Relaxed structures: Eu on ZnS(001)

The contact is strained to fit the semiconductor's face, in one or more orientations, and the learned potential PET-MAD chose the terminations. DFT then relaxed each cell, with the semiconductor's middle held.

A periodic cell with two interfaces (Eu24S53Zn45), relaxed in r2SCAN:
122
Lattice="3.8099 7.6198 0 -7.6198 3.8099 0 -0.7911 1.5722 38.7778" pbc="T T T"
S 0 1.905 0.673
S -3.81 5.715 0.673
S 0 5.715 0.673
S -3.81 9.525 0.673
S 0 9.525 0.673
Zn -1.905 1.905 2.021
Zn -5.715 5.715 2.021
Zn -1.905 5.715 2.021
Zn 1.905 5.715 2.021
Zn -1.905 9.525 2.021
S -5.715 3.81 3.368
S -1.905 3.81 3.368
S -5.715 7.62 3.368
S -1.905 7.62 3.368
S 1.905 7.62 3.368
Zn -3.81 3.81 4.715
Zn 0 3.81 4.715
Zn -3.81 7.62 4.715
Zn 0 7.62 4.715
Zn -3.81 11.43 4.715
S -0.033 1.92 6.068
S -3.85 5.715 6.066
S 0.014 5.709 6.075
S -3.735 9.51 6.064
S -0.013 9.529 6.076
Zn 1.983 5.663 7.348
Zn -1.964 1.916 7.428
Zn -5.765 5.745 7.41
Zn -1.934 5.714 7.36
Zn -1.838 9.543 7.498
S 2.005 7.561 8.721
S -1.879 3.845 8.849
S -1.979 7.571 8.84
S -5.754 3.883 8.864
S -5.723 7.625 8.941
Eu 0.056 5.953 10.044
Eu -0.193 1.877 10.22
Eu -3.805 5.556 10.259
Eu -3.644 9.532 10.319
Zn -3.207 2.456 11.607
Zn 1.594 7.755 12.135
Zn -5.457 3.642 12.257
S -3.835 7.571 12.366
Zn -1.205 3.999 12.796
Zn -4.556 5.639 13.635
Eu 1.839 4.954 14.052
Eu -1.657 7.029 14.103
Eu -7.565 4.921 14.281
Eu -3.526 2.877 14.47
S 1.134 7.749 14.545
Eu -4.6 5.874 17.114
S -1.768 6.845 17.108
S -5.533 8.703 17.098
Eu -0.785 3.99 17.23
S -7.445 4.928 17.193
S -3.632 3.019 17.291
Eu 1.121 7.743 17.277
Eu -2.684 9.693 17.27
S -0.78 3.985 20.121
S -4.6 5.888 20.104
Eu -1.814 6.817 20.143
Eu -5.53 8.681 20.054
S -2.703 9.691 20.137
Eu -3.667 3.104 20.167
Eu -7.393 4.956 20.169
Zn 1.095 7.787 20.206
Eu -0.838 3.969 23.041
S -3.637 3.09 23.136
S -7.424 4.937 23.126
Eu -4.569 5.861 23.1
S -1.741 6.836 23.101
Eu -2.59 9.727 23.071
Eu 1.103 7.906 23.182
S -0.685 4.027 25.846
S -4.596 6.073 25.943
S -2.701 9.664 25.868
S 1.077 7.854 25.957
Eu -7.396 4.866 26.146
Eu -1.721 6.906 26.107
Eu -3.643 3.038 26.186
Eu -5.476 8.93 26.744
Zn -0.737 3.753 28.15
Zn -4.544 6.195 28.356
Zn 2.208 9.187 28.647
S -4.754 3.856 28.709
S -4.678 10.857 28.802
Zn -1.009 5.938 29.149
Zn -2.725 3.67 29.839
Zn -6.411 7.316 29.754
Zn -2.927 7.388 29.835
Zn 0.851 7.227 30.094
Zn -2.758 11.12 30.108
S -2.703 9.159 31.343
S 1.096 9.263 31.289
S 1.122 5.287 31.398
S -2.683 5.432 31.403
S -6.552 5.464 31.356
Zn -0.82 1.585 32.696
Zn -4.644 5.385 32.695
Zn -0.784 5.366 32.73
Zn -4.59 9.191 32.715
Zn -0.798 9.189 32.692
S -4.601 3.477 34.063
S -0.791 3.477 34.063
S -4.601 7.287 34.063
S -0.791 7.287 34.063
S -4.601 11.097 34.063
Zn -2.696 3.477 35.41
Zn -6.506 7.287 35.41
Zn -2.696 7.287 35.41
Zn 1.114 7.287 35.41
Zn -2.696 11.097 35.41
S -6.506 5.382 36.757
S -2.696 5.382 36.757
S 1.114 5.382 36.757
S -2.696 9.192 36.757
S 1.114 9.192 36.757
Zn -0.791 1.572 38.104
Zn -4.601 5.382 38.104
Zn -0.791 5.382 38.104
Zn -4.601 9.192 38.104
Zn -0.791 9.192 38.104
